Relaxed point defects in CoRhGa2 (P4/mmm)

Each is one defect in a periodic cell, named by the atoms that it adds and removes. Nearby atoms may have rearranged, and its site needn't be the most stable one. Unless it was free, the lattice is the bulk crystal's, which may come from another functional.

One interstitial H atom (Co16Ga32HRh16), relaxed in r2SCAN with the lattice free:
65
Lattice="-5.9227 -5.9227 0 5.9227 0 -11.5759 23.6908 0 -23.1518" pbc="T T T"
Rh 23.693 -2.966 -30.415
Rh 26.655 -0.004 -30.45
Ga 22.213 -1.486 -28.937
Rh 20.734 -2.966 -27.43
Rh 23.693 -0.006 -27.43
Ga 16.279 -4.457 -25.892
Ga 19.262 -4.457 -25.892
Ga 19.262 -1.475 -25.892
Ga 22.215 -1.487 -25.869
Co 17.771 -2.966 -24.668
Co 20.732 -0.005 -24.551
Co 17.771 -5.912 -24.53
Co 20.716 -2.966 -24.53
Ga 16.251 -4.486 -23.155
Ga 13.327 -4.445 -23.155
H 17.771 -2.968 -23.155
Ga 19.29 -1.446 -23.155
Co 14.825 -2.966 -21.779
Co 17.771 -0.02 -21.779
Co 20.732 -0.005 -21.758
Co 17.771 -2.966 -21.641
Ga 16.279 -4.457 -20.417
Ga 13.326 -4.444 -20.44
Ga 16.279 -1.475 -20.417
Ga 19.262 -1.475 -20.417
Rh 11.848 -2.966 -18.898
Rh 14.807 -2.966 -18.879
Rh 14.809 -0.004 -18.874
Rh 17.771 -0.003 -18.879
Ga 7.405 -4.446 -17.361
Ga 10.368 -4.446 -17.373
Ga 13.328 -4.446 -17.373
Ga 13.328 -1.486 -17.373
Rh 8.885 -2.966 -15.854
Rh 11.848 -2.966 -15.894
Rh 11.848 -0.003 -15.854
Rh 14.809 -0.004 -15.86
Ga 4.446 -4.444 -14.293
Ga 7.404 -4.444 -14.293
Ga 7.404 -1.487 -14.293
Ga 10.357 -1.475 -14.316
Co 5.925 -2.966 -12.95
Co 8.902 -2.966 -12.954
Co 8.887 -0.005 -12.975
Co 11.848 -0.02 -12.954
Ga 1.522 -4.486 -11.579
Ga 4.446 -4.445 -11.579
Ga 4.446 -1.486 -11.579
Ga 7.405 -1.486 -11.579
Ga 10.328 -1.446 -11.579
Co 0.002 -5.912 -10.203
Co 2.948 -2.966 -10.203
Co 5.925 -2.966 -10.207
Co 8.887 -0.005 -10.182
Ga 4.446 -4.444 -8.865
Ga 4.446 -1.487 -8.865
Ga 7.404 -1.487 -8.865
Ga 1.494 -4.457 -8.841
Rh 2.966 -2.966 -7.303
Rh 5.925 -0.006 -7.303
Ga -1.477 -4.446 -5.785
Ga 1.482 -1.486 -5.785
Ga 4.445 -1.486 -5.797
Rh 0.002 -2.966 -4.259
Rh 2.964 -0.004 -4.284
